Relaxed structures from a DFT study of Mo(NtBu)2(NMe2)2 adsorbed on hydroxylated monoclinic HfO2(-111), with 2.3 terminal OH and 2.3 bridging OH per nm²

They can include metastable forms and reference structures, such as a clean host or a free molecule. Learned potentials proposed many of the starting structures, and made any amorphous part.

A slab (C12H46Hf48MoN4O104), relaxed in r2SCAN+rVV10 with the first 60 atoms held:
215
Lattice="14.5298 0 0 -5.9445 12.018 0 0 0 35" pbc="T T F"
H 2.377 3.76 5
H 9.642 3.76 5
H -0.596 9.769 5
H 6.669 9.769 5
O 3.038 3.335 5.553
O 10.303 3.335 5.553
O 0.065 9.344 5.553
O 7.33 9.344 5.553
H 4.508 4.306 5.786
H 11.773 4.306 5.786
H 1.536 10.315 5.786
H 8.801 10.315 5.786
O -1.937 4.688 6.192
O 5.328 4.688 6.192
O -4.909 10.697 6.192
O 2.356 10.697 6.192
O 6.383 1.025 6.715
O 13.647 1.025 6.715
O 3.41 7.034 6.715
O 10.675 7.034 6.715
O 0.897 4.344 6.889
O 8.162 4.344 6.889
O -2.075 10.353 6.889
O 5.19 10.353 6.889
O 2.512 0.836 7.306
O 9.777 0.836 7.306
Hf -0.877 3.189 7.261
Hf 6.388 3.189 7.261
O -0.461 6.845 7.306
O 6.804 6.845 7.306
Hf -3.849 9.198 7.261
Hf 3.416 9.198 7.261
Hf 4.537 0.309 7.466
Hf 11.802 0.309 7.466
O 4.497 2.43 7.526
O 11.762 2.43 7.526
Hf 2.509 2.982 7.482
Hf 9.774 2.982 7.482
Hf 1.565 6.318 7.466
Hf 8.83 6.318 7.466
O 1.525 8.439 7.526
O 8.79 8.439 7.526
Hf -0.463 8.991 7.482
Hf 6.802 8.991 7.482
Hf 0.645 0.096 7.785
Hf 7.91 0.096 7.785
Hf -2.327 6.104 7.785
Hf 4.938 6.104 7.785
O 3.116 4.888 8.185
O 10.381 4.888 8.185
O 0.143 10.897 8.185
O 7.408 10.897 8.185
O 0.657 2.218 8.376
O 7.922 2.218 8.376
O -2.315 8.227 8.376
O 4.95 8.227 8.376
O -1.284 4.466 8.727
O 5.981 4.466 8.727
O -4.257 10.475 8.727
O 3.008 10.475 8.727
O 4.609 0.512 9.433
O 11.843 0.501 9.425
O 1.634 6.542 9.45
O 8.884 6.533 9.428
O 2.812 2.795 9.79
O 10.057 2.783 9.769
O -0.141 8.795 9.806
O 7.094 8.802 9.798
O 7.59 0.142 9.946
O 0.33 0.154 9.93
O -2.636 6.175 9.931
O 4.621 6.166 9.958
Hf 10.017 4.938 10.284
Hf 2.758 4.963 10.335
Hf -0.193 10.928 10.292
Hf 7.057 10.94 10.287
Hf 0.926 2.102 10.527
Hf 8.179 2.098 10.533
Hf -2.04 8.118 10.527
O -1.086 2.585 10.649
O 0.877 4.227 10.604
O 8.136 4.23 10.601
Hf 5.215 8.114 10.608
O -2.089 10.242 10.578
O 5.171 10.236 10.629
O 6.176 2.583 10.686
Hf -1.132 4.711 10.738
O -4.048 8.6 10.687
O 3.204 8.591 10.703
Hf -4.095 10.727 10.74
Hf 6.13 4.722 10.755
Hf 3.171 10.707 10.759
Hf 11.565 1.891 10.95
Hf 4.295 1.873 10.974
Hf 1.349 7.852 11.05
Hf 8.592 7.896 10.982
O 2.442 0.649 11.335
O 9.697 0.64 11.347
O -0.533 6.659 11.36
O 6.731 6.668 11.36
O 4.248 4.027 11.525
O 11.506 4.038 11.457
O 8.553 10.049 11.503
O 1.288 10.028 11.563
O 12.726 0.297 11.816
O 9.732 6.299 11.831
O 5.433 0.245 11.858
O 2.431 6.268 11.934
O 1.055 2.327 12.554
O 8.329 2.354 12.552
O 5.308 8.341 12.637
O -1.863 8.396 12.553
O -0.91 4.539 12.866
O 6.388 4.595 12.916
O -3.806 10.599 12.906
O 11.228 1.976 13.023
O 3.463 10.589 12.979
O 3.955 1.919 13.066
O 8.26 7.953 13.077
O 0.994 7.937 13.195
Hf 2.144 0.707 13.492
Hf 9.4 0.741 13.472
Hf -0.883 6.683 13.461
Hf 6.365 6.744 13.511
O 9.821 4.393 13.718
Hf 5.522 0.5 13.804
Hf 12.82 0.536 13.763
Hf 4.545 3.82 13.799
Hf 11.799 3.836 13.773
Hf 9.777 6.513 13.79
Hf 1.633 9.841 13.812
Hf 8.866 9.846 13.791
O 6.892 10.42 13.817
O 2.567 4.362 13.868
O -0.351 10.382 13.931
Hf 0.649 3.597 14.023
Hf 7.932 3.653 14.013
O -2.728 5.98 13.958
Hf 2.482 6.483 14.03
Hf -2.295 9.644 14.023
O -5.651 11.982 13.971
O 1.599 11.992 13.978
O 4.549 5.94 14.1
Hf 4.999 9.748 14.216
O -1.111 2.476 14.427
O 6.192 2.455 14.379
O -4.04 8.483 14.389
O 0.563 5.682 14.471
O 3.243 8.453 14.536
O 5.048 11.924 14.458
O 7.95 5.8 14.553
O -2.275 11.801 14.561
O 1.722 2.089 15.085
O 9.009 2.156 15.076
O -1.284 8.09 15.095
O 6.158 8.137 15.069
H 2.567 2.442 15.48
H 9.834 2.55 15.469
H -0.447 8.4 15.473
H 6.996 8.494 15.456
O 4.07 3.203 15.702
O 11.273 3.483 15.716
O 8.423 9.457 15.749
O 1.451 9.536 15.862
H 4.782 2.694 16.099
H 2.722 11.494 16.118
H 11.947 3.033 16.232
H 9.139 8.995 16.195
H 0.925 10.092 16.444
N 4.39 10.18 16.441
H 3.52 5.184 16.481
N 2.058 6.715 16.465
H 10.166 0.269 16.587
H 1.854 4.613 16.569
H 6.567 5.771 16.58
H 0.012 6.155 16.622
C 3.608 11.399 16.741
C 2.546 5.405 16.896
H 6.146 11.276 16.877
H 0.349 7.852 17.027
Mo 3.284 8.384 16.969
C 0.729 6.838 17.085
H 6.314 9.527 17.061
C 5.638 10.357 17.204
H 5.289 4.758 17.288
C 6.096 5.455 17.512
N 4.649 7.419 17.455
H 7.328 7.866 17.731
H 3.282 11.381 17.786
H 2.6 5.335 17.989
H 6.843 4.935 18.118
H 0.807 6.584 18.148
C 5.582 6.681 18.278
H 5.428 10.463 18.275
N 2.552 8.94 18.449
C 6.785 7.569 18.628
H 0.188 9.973 19.125
H 1.403 11.267 19.129
H 6.47 8.464 19.166
H 7.463 6.999 19.267
H 4.057 5.592 19.388
C 4.907 6.246 19.584
C 1.044 10.385 19.664
C 2.155 9.33 19.774
H 0.717 7.728 20.049
H 3.73 10.808 20.003
H 4.557 7.116 20.138
H 5.622 5.703 20.205
C 1.617 8.108 20.531
C 3.36 9.92 20.518
H 2.36 7.311 20.557
H 4.171 9.194 20.574
H 0.708 10.697 20.655
H 3.073 10.204 21.533
H 1.366 8.389 21.556

A slab (C12H46Hf48MoN4O104), relaxed in r2SCAN+rVV10 with the first 60 atoms held:
215
Lattice="14.5298 0 0 -5.9445 12.018 0 0 0 35" pbc="T T F"
H 2.377 3.76 5
H 9.642 3.76 5
H -0.596 9.769 5
H 6.669 9.769 5
O 3.038 3.335 5.553
O 10.303 3.335 5.553
O 0.065 9.344 5.553
O 7.33 9.344 5.553
H 4.508 4.306 5.786
H 11.773 4.306 5.786
H 1.536 10.315 5.786
H 8.801 10.315 5.786
O -1.937 4.688 6.192
O 5.328 4.688 6.192
O -4.909 10.697 6.192
O 2.356 10.697 6.192
O 6.383 1.025 6.715
O 13.647 1.025 6.715
O 3.41 7.034 6.715
O 10.675 7.034 6.715
O 0.897 4.344 6.889
O 8.162 4.344 6.889
O -2.075 10.353 6.889
O 5.19 10.353 6.889
O 2.512 0.836 7.306
O 9.777 0.836 7.306
Hf -0.877 3.189 7.261
Hf 6.388 3.189 7.261
O -0.461 6.845 7.306
O 6.804 6.845 7.306
Hf -3.849 9.198 7.261
Hf 3.416 9.198 7.261
Hf 4.537 0.309 7.466
Hf 11.802 0.309 7.466
O 4.497 2.43 7.526
O 11.762 2.43 7.526
Hf 2.509 2.982 7.482
Hf 9.774 2.982 7.482
Hf 1.565 6.318 7.466
Hf 8.83 6.318 7.466
O 1.525 8.439 7.526
O 8.79 8.439 7.526
Hf -0.463 8.991 7.482
Hf 6.802 8.991 7.482
Hf 0.645 0.096 7.785
Hf 7.91 0.096 7.785
Hf -2.327 6.104 7.785
Hf 4.938 6.104 7.785
O 3.116 4.888 8.185
O 10.381 4.888 8.185
O 0.143 10.897 8.185
O 7.408 10.897 8.185
O 0.657 2.218 8.376
O 7.922 2.218 8.376
O -2.315 8.227 8.376
O 4.95 8.227 8.376
O -1.284 4.466 8.727
O 5.981 4.466 8.727
O -4.257 10.475 8.727
O 3.008 10.475 8.727
O 4.591 0.523 9.429
O 1.599 6.504 9.428
O 8.887 6.514 9.426
O 11.866 0.528 9.45
O 2.797 2.792 9.796
O 10.089 2.779 9.807
O -0.178 8.791 9.775
O 7.099 8.806 9.785
O 7.606 0.164 9.934
O -2.644 6.154 9.938
O 4.618 6.162 9.93
O 0.331 0.155 9.954
Hf 2.763 4.929 10.287
Hf 10.042 4.918 10.296
Hf -0.217 10.948 10.287
Hf 7.05 10.972 10.333
Hf 8.198 2.105 10.533
Hf -2.061 8.106 10.527
Hf 5.218 8.109 10.526
Hf 0.919 2.102 10.608
O 8.149 4.23 10.605
O -2.098 10.245 10.602
O 5.17 10.234 10.613
O -1.085 2.574 10.683
O 6.182 2.591 10.673
O 0.883 4.22 10.665
Hf 6.139 4.715 10.74
O -4.06 8.606 10.665
O 3.206 8.597 10.654
Hf -4.105 10.734 10.747
Hf 3.166 10.726 10.745
Hf -1.13 4.689 10.761
Hf 4.299 1.887 10.98
Hf 1.329 7.9 10.954
Hf 8.59 7.887 10.958
Hf 11.591 1.842 11.055
O 6.728 6.657 11.334
O 2.432 0.667 11.361
O 9.716 0.651 11.38
O -0.543 6.636 11.355
O 4.255 4.035 11.506
O 11.533 4.015 11.53
O 8.544 10.035 11.526
O 1.274 10.052 11.464
O 5.441 0.296 11.836
O 2.495 6.307 11.817
O 9.753 6.309 11.816
O 12.692 0.251 11.929
O -1.899 8.366 12.543
O 8.311 2.328 12.558
O 5.343 8.334 12.558
O 0.955 2.295 12.66
O 6.411 4.59 12.907
O -3.846 10.615 12.91
O 3.389 10.558 12.886
O -0.874 4.547 13.002
O 8.237 7.92 13.048
O 0.99 7.984 13.023
O 3.94 1.937 13.081
O 11.277 1.929 13.196
Hf 2.079 0.719 13.509
Hf 9.356 0.695 13.492
Hf -0.86 6.741 13.466
Hf 6.427 6.708 13.492
O 9.814 4.382 13.643
O -0.411 10.401 13.718
Hf 5.488 0.503 13.795
Hf 4.564 3.825 13.794
O 2.586 4.397 13.817
Hf 2.579 6.547 13.761
Hf 9.791 6.507 13.771
Hf 1.565 9.845 13.778
Hf 8.847 9.811 13.786
Hf 11.784 3.857 13.855
O 6.867 10.363 13.884
Hf 12.743 0.449 14.04
Hf 7.937 3.636 14.006
O -2.724 5.995 13.969
O 4.574 5.964 13.98
Hf 4.943 9.604 14.023
Hf -2.3 9.66 14.004
O 1.571 11.985 13.999
O -5.678 11.934 14.129
Hf 0.7 3.75 14.186
O -4.034 8.469 14.338
O 6.173 2.466 14.378
O 0.744 5.911 14.433
O 3.183 8.482 14.428
O 4.886 11.711 14.486
O 7.962 5.785 14.561
O -2.287 11.803 14.559
O -1.108 2.51 14.753
O 1.784 2.093 15.099
O 8.984 2.144 15.084
O 6.004 8.091 15.085
O -1.232 8.157 15.071
H 2.613 2.442 15.503
H 9.78 2.608 15.462
H 6.869 8.419 15.466
H -0.403 8.551 15.459
O 4.118 3.417 15.749
O 8.377 9.094 15.653
O 1.027 9.467 15.716
O 11.078 3.679 15.754
H 9.087 8.58 16.045
H -1.549 5.142 16.081
H 4.847 2.958 16.175
H 1.7 9.013 16.229
N 12.701 0.467 16.435
N 0.298 4.107 16.43
H -0.166 6.174 16.456
H 10.808 1.439 16.599
H 11.584 3.474 16.557
C -0.64 5.219 16.68
H 8.323 11.102 16.747
H 1.924 5.39 16.846
H 6.71 10.401 16.772
H 4.814 11.705 16.765
Mo -0.629 2.205 16.909
C 11.341 0.582 16.995
H -3.435 11.833 16.962
H 2.277 3.679 17.084
C 7.302 11.277 17.061
C 1.507 4.434 17.198
H 3.286 1.366 17.262
C 2.848 0.493 17.746
H -0.949 5.218 17.725
N 0.621 1.464 17.85
H 11.397 0.677 18.082
N 12.751 2.877 18.055
H 7.264 11.359 18.154
H 1.269 4.553 18.262
H -2.322 12.013 18.334
C 1.681 0.896 18.652
H 10.48 4.078 18.699
H -5.029 10.876 18.695
H 10.252 2.35 18.993
H 2.566 2.812 19.175
C 12.266 3.073 19.411
C 10.743 3.251 19.361
C -4.777 11.672 19.394
H -1.964 5.234 19.482
C 2.152 1.939 19.675
H 12.234 0.951 19.909
C -1.631 4.339 20.007
H -0.542 4.283 19.957
H -5.658 11.903 19.992
H -3.99 11.31 20.058
H 2.929 1.501 20.305
H -0.801 1.786 20.344
C 12.645 1.884 20.297
H 1.329 2.26 20.315
H 10.36 3.469 20.36
H -1.928 4.429 21.054
H 12.262 2.036 21.308

A slab (C12H46Hf48MoN4O104), relaxed in r2SCAN+rVV10 with the first 60 atoms held:
215
Lattice="14.5298 0 0 -5.9445 12.018 0 0 0 35" pbc="T T F"
H 2.377 3.76 5
H 9.642 3.76 5
H -0.596 9.769 5
H 6.669 9.769 5
O 3.038 3.335 5.553
O 10.303 3.335 5.553
O 0.065 9.344 5.553
O 7.33 9.344 5.553
H 4.508 4.306 5.786
H 11.773 4.306 5.786
H 1.536 10.315 5.786
H 8.801 10.315 5.786
O -1.937 4.688 6.192
O 5.328 4.688 6.192
O -4.909 10.697 6.192
O 2.356 10.697 6.192
O 6.383 1.025 6.715
O 13.647 1.025 6.715
O 3.41 7.034 6.715
O 10.675 7.034 6.715
O 0.897 4.344 6.889
O 8.162 4.344 6.889
O -2.075 10.353 6.889
O 5.19 10.353 6.889
O 2.512 0.836 7.306
O 9.777 0.836 7.306
Hf -0.877 3.189 7.261
Hf 6.388 3.189 7.261
O -0.461 6.845 7.306
O 6.804 6.845 7.306
Hf -3.849 9.198 7.261
Hf 3.416 9.198 7.261
Hf 4.537 0.309 7.466
Hf 11.802 0.309 7.466
O 4.497 2.43 7.526
O 11.762 2.43 7.526
Hf 2.509 2.982 7.482
Hf 9.774 2.982 7.482
Hf 1.565 6.318 7.466
Hf 8.83 6.318 7.466
O 1.525 8.439 7.526
O 8.79 8.439 7.526
Hf -0.463 8.991 7.482
Hf 6.802 8.991 7.482
Hf 0.645 0.096 7.785
Hf 7.91 0.096 7.785
Hf -2.327 6.104 7.785
Hf 4.938 6.104 7.785
O 3.116 4.888 8.185
O 10.381 4.888 8.185
O 0.143 10.897 8.185
O 7.408 10.897 8.185
O 0.657 2.218 8.376
O 7.922 2.218 8.376
O -2.315 8.227 8.376
O 4.95 8.227 8.376
O -1.284 4.466 8.727
O 5.981 4.466 8.727
O -4.257 10.475 8.727
O 3.008 10.475 8.727
O 4.591 0.514 9.434
O 11.858 0.513 9.432
O 1.62 6.524 9.433
O 8.885 6.526 9.435
O 2.807 2.787 9.784
O 10.069 2.79 9.787
O -0.166 8.799 9.786
O 7.1 8.797 9.789
O 0.33 0.154 9.938
O 7.59 0.153 9.936
O -2.643 6.165 9.937
O 4.622 6.163 9.938
Hf 2.765 4.934 10.295
Hf 10.027 4.939 10.301
Hf -0.208 10.945 10.296
Hf 7.058 10.942 10.296
Hf 0.923 2.099 10.545
Hf 8.185 2.099 10.542
Hf -2.051 8.109 10.545
Hf 5.215 8.108 10.545
O 0.882 4.228 10.611
O 8.145 4.228 10.62
O -2.091 10.237 10.618
O 5.173 10.235 10.614
O -1.081 2.586 10.681
O 6.177 2.587 10.671
Hf -1.124 4.718 10.749
O -4.056 8.598 10.678
O 3.207 8.594 10.678
Hf 3.165 10.721 10.749
Hf 6.136 4.713 10.752
Hf -4.099 10.725 10.751
Hf 4.298 1.879 10.987
Hf 11.565 1.877 10.979
Hf 1.325 7.887 10.986
Hf 8.594 7.887 10.993
O 9.697 0.649 11.345
O 2.437 0.651 11.355
O -0.538 6.664 11.353
O 6.726 6.66 11.358
O 4.253 4.028 11.503
O 11.526 4.029 11.496
O 1.282 10.037 11.506
O 8.55 10.038 11.507
O 12.711 0.284 11.847
O 2.472 6.296 11.848
O 5.447 0.289 11.851
O 9.742 6.306 11.854
O 1.064 2.338 12.573
O 8.29 2.318 12.57
O -1.926 8.339 12.577
O 5.335 8.342 12.578
O -0.853 4.601 12.916
O 6.395 4.585 12.92
O -3.832 10.606 12.924
O 3.429 10.596 12.92
O 3.947 1.929 13.089
O 11.202 1.922 13.067
O 0.972 7.936 13.085
O 8.236 7.94 13.094
Hf 2.121 0.709 13.512
Hf 9.382 0.705 13.497
Hf -0.856 6.715 13.513
Hf 6.408 6.714 13.508
O 9.81 4.381 13.713
Hf 5.503 0.496 13.816
Hf 12.764 0.5 13.812
Hf 4.548 3.828 13.811
Hf 11.813 3.821 13.785
O 2.56 4.381 13.752
Hf 2.528 6.504 13.811
Hf 9.789 6.503 13.83
Hf 1.575 9.837 13.805
Hf 8.843 9.842 13.807
O -0.413 10.387 13.753
O 6.852 10.386 13.756
Hf 0.668 3.632 14.032
Hf 7.934 3.627 14.033
O -2.715 5.961 14
O 4.549 5.971 14.006
Hf -2.305 9.636 14.037
Hf 4.961 9.639 14.039
O -5.686 11.983 14.001
O 1.579 11.972 14.018
O -1.098 2.469 14.361
O 6.156 2.467 14.419
O -4.081 8.488 14.407
O 3.182 8.48 14.414
O 0.684 5.797 14.578
O 7.933 5.79 14.557
O -2.288 11.805 14.578
O 4.974 11.803 14.562
O 1.727 2.128 15.107
O 9.016 2.122 15.07
O -1.247 8.133 15.105
O 6.027 8.136 15.106
H 9.86 2.521 15.448
H 2.55 2.513 15.509
H -0.417 8.519 15.497
H 6.85 8.523 15.503
O 11.232 3.396 15.656
O 4.011 3.464 15.742
O 1.025 9.437 15.733
O 8.312 9.494 15.748
H 1.695 8.957 16.228
H 4.679 3.023 16.273
H 10.439 5.42 16.265
H 8.992 9.073 16.28
H 11.789 2.997 16.359
H 13.741 1.087 16.595
H 9.385 6.834 16.676
H 3.733 11.653 16.688
H 7.802 1.345 16.919
H -0.264 3.309 16.94
H 8.514 3.818 16.923
C 10.115 6.109 17.052
H 12.225 0.385 17.248
H 7.52 5.277 17.222
H 10.996 6.647 17.405
C 13.082 1.022 17.475
H 2.706 10.494 17.56
C 8.222 4.567 17.666
C 3.469 11.267 17.674
H 6.845 0.153 17.821
C 7.589 0.949 17.912
N 12.628 2.355 17.851
C -0.813 3.318 17.896
H -1.202 4.324 18.064
H 4.36 10.829 18.13
C 9.471 5.286 18.182
H 13.67 0.536 18.266
C 8.865 0.387 18.547
H 7.175 1.744 18.534
H 7.73 4.035 18.482
N 9.891 1.395 18.649
H -0.084 3.087 18.684
N 10.438 4.331 18.669
Mo 11.013 2.694 18.993
H 8.374 6.966 19.004
C 9.095 6.217 19.341
H 9.981 6.73 19.718
H 1.837 11.116 19.912
C 2.615 11.881 19.956
H 8.649 5.644 20.156
H 3.509 11.446 20.405
H 8.212 0.679 20.593
H 11.771 0.555 20.795
N 11.498 2.638 20.886
H 11.28 4.672 21.322
C 11.74 1.36 21.531
C 11.474 3.733 21.835
H 12.7 1.372 22.061
H 10.953 1.127 22.263
H 12.436 3.81 22.36
H 10.697 3.577 22.596

A slab (C12H46Hf48MoN4O104), relaxed in r2SCAN+rVV10 with the first 60 atoms held:
215
Lattice="14.5298 0 0 -5.9445 12.018 0 0 0 35" pbc="T T F"
H 2.377 3.76 5
H 9.642 3.76 5
H -0.596 9.769 5
H 6.669 9.769 5
O 3.038 3.335 5.553
O 10.303 3.335 5.553
O 0.065 9.344 5.553
O 7.33 9.344 5.553
H 4.508 4.306 5.786
H 11.773 4.306 5.786
H 1.536 10.315 5.786
H 8.801 10.315 5.786
O -1.937 4.688 6.192
O 5.328 4.688 6.192
O -4.909 10.697 6.192
O 2.356 10.697 6.192
O 6.383 1.025 6.715
O 13.647 1.025 6.715
O 3.41 7.034 6.715
O 10.675 7.034 6.715
O 0.897 4.344 6.889
O 8.162 4.344 6.889
O -2.075 10.353 6.889
O 5.19 10.353 6.889
O 2.512 0.836 7.306
O 9.777 0.836 7.306
Hf -0.877 3.189 7.261
Hf 6.388 3.189 7.261
O -0.461 6.845 7.306
O 6.804 6.845 7.306
Hf -3.849 9.198 7.261
Hf 3.416 9.198 7.261
Hf 4.537 0.309 7.466
Hf 11.802 0.309 7.466
O 4.497 2.43 7.526
O 11.762 2.43 7.526
Hf 2.509 2.982 7.482
Hf 9.774 2.982 7.482
Hf 1.565 6.318 7.466
Hf 8.83 6.318 7.466
O 1.525 8.439 7.526
O 8.79 8.439 7.526
Hf -0.463 8.991 7.482
Hf 6.802 8.991 7.482
Hf 0.645 0.096 7.785
Hf 7.91 0.096 7.785
Hf -2.327 6.104 7.785
Hf 4.938 6.104 7.785
O 3.116 4.888 8.185
O 10.381 4.888 8.185
O 0.143 10.897 8.185
O 7.408 10.897 8.185
O 0.657 2.218 8.376
O 7.922 2.218 8.376
O -2.315 8.227 8.376
O 4.95 8.227 8.376
O -1.284 4.466 8.727
O 5.981 4.466 8.727
O -4.257 10.475 8.727
O 3.008 10.475 8.727
O 4.607 0.515 9.431
O 11.857 0.511 9.429
O 1.627 6.536 9.445
O 8.891 6.529 9.423
O 2.81 2.792 9.788
O 10.07 2.784 9.776
O -0.14 8.802 9.804
O 7.091 8.807 9.794
O 0.33 0.158 9.932
O -2.639 6.171 9.931
O 7.587 0.143 9.951
O 4.62 6.167 9.954
Hf 10.025 4.931 10.283
Hf 2.76 4.965 10.325
Hf -0.194 10.931 10.295
Hf 7.054 10.943 10.29
Hf 0.927 2.106 10.535
Hf 8.182 2.099 10.531
Hf -2.038 8.119 10.524
O 0.877 4.228 10.598
O 8.136 4.23 10.578
Hf 5.209 8.123 10.608
O -2.094 10.242 10.565
O 5.168 10.24 10.622
O -1.081 2.586 10.671
O 6.175 2.574 10.691
Hf -1.123 4.716 10.739
Hf 6.131 4.717 10.745
O -4.045 8.6 10.691
O 3.202 8.598 10.697
Hf -4.092 10.733 10.738
Hf 3.164 10.707 10.775
Hf 4.289 1.871 10.972
Hf 11.571 1.883 10.963
Hf 1.347 7.864 11.044
Hf 8.597 7.896 10.96
O 9.707 0.641 11.34
O 2.431 0.658 11.344
O 6.73 6.671 11.334
O -0.541 6.662 11.352
O 4.248 4.023 11.52
O 11.524 4.034 11.477
O 8.552 10.05 11.497
O 1.279 10.042 11.58
O 12.717 0.285 11.839
O 9.724 6.291 11.818
O 5.38 0.23 11.862
O 2.453 6.27 11.912
O 8.352 2.371 12.539
O -1.838 8.415 12.545
O 1.063 2.353 12.569
O 5.302 8.358 12.646
O -0.855 4.579 12.897
O 6.411 4.582 12.893
O -3.82 10.607 12.9
O 11.23 1.953 13.048
O 8.255 7.945 13.046
O 3.461 10.591 12.991
O 3.945 1.933 13.073
O 1.006 7.943 13.135
Hf 2.125 0.713 13.499
Hf 9.402 0.727 13.457
Hf -0.868 6.711 13.469
Hf 6.407 6.733 13.461
O 9.837 4.389 13.716
O 7.508 0.015 13.823
Hf 5.498 0.514 13.804
Hf 12.79 0.518 13.795
Hf 4.551 3.83 13.774
Hf 11.818 3.838 13.767
Hf 9.786 6.507 13.772
Hf 8.862 9.842 13.757
O 6.88 10.411 13.825
O 2.56 4.392 13.859
O -2.724 5.974 13.907
Hf 1.595 9.87 13.86
Hf 0.662 3.619 14.043
Hf 7.948 3.654 14.004
O 4.567 5.96 13.967
Hf 2.537 6.501 13.993
Hf -2.31 9.636 14.025
O -0.361 10.372 13.985
O -5.669 11.983 13.982
O -4.06 8.475 14.338
Hf 5.005 9.704 14.27
O -1.105 2.479 14.417
O 6.176 2.467 14.387
O 7.96 5.787 14.539
O 3.187 8.552 14.523
O 5.005 11.88 14.531
O 0.6 5.766 14.591
O -2.298 11.803 14.556
O 6.212 8.087 15.035
O 1.723 2.107 15.1
O 9.03 2.17 15.055
O -1.425 8.058 15.093
H 9.856 2.559 15.45
H 7.047 8.456 15.426
H 2.569 2.475 15.478
H -0.564 8.296 15.529
O 4.033 3.302 15.7
O 11.287 3.498 15.712
O 8.441 9.399 15.71
H 0.847 7.255 15.752
O 0.974 8.213 15.833
H 4.725 2.806 16.145
H 9.154 8.926 16.146
H 7.801 0.601 16.236
H 11.959 3.041 16.226
N 1.731 10.512 16.189
H 3.429 11.8 16.203
H 6.931 10.858 16.3
N 2.987 6.58 16.405
H 5.094 6.86 16.374
H -0.109 11.547 16.372
N 4.474 9.587 16.621
C 2.415 11.751 16.59
H 4.553 5.197 16.707
Mo 2.803 8.73 16.738
H -0.237 9.805 16.654
C 0.401 10.666 16.795
H 11.681 0.055 16.861
H 2.247 4.663 16.861
C 4.35 6.257 16.881
H 1.039 5.95 17.035
C 6.329 11.201 17.14
C 2.09 5.702 17.174
H 6.759 8.377 17.36
C 5.418 10.088 17.674
H 2.465 11.809 17.682
H 0.503 10.86 17.868
H 7.03 11.494 17.925
H 4.421 6.437 17.963
H 2.316 5.76 18.245
C 6.26 8.901 18.168
N 2.38 8.668 18.416
H 5.619 8.193 18.697
H 4.146 11.553 18.681
H -0.216 8.393 18.884
H 7.02 9.266 18.862
C 4.724 10.661 18.911
H 0.527 6.81 19.137
H 4.076 9.919 19.364
C 0.419 7.81 19.552
H 5.49 10.937 19.639
C 1.784 8.49 19.72
H 0.897 10.476 19.828
H 2.878 6.652 20.117
C 1.575 9.849 20.406
H -0.075 7.733 20.523
H 2.513 10.385 20.542
C 2.717 7.626 20.578
H 3.686 8.112 20.706
H 1.129 9.682 21.389
H 2.273 7.475 21.564
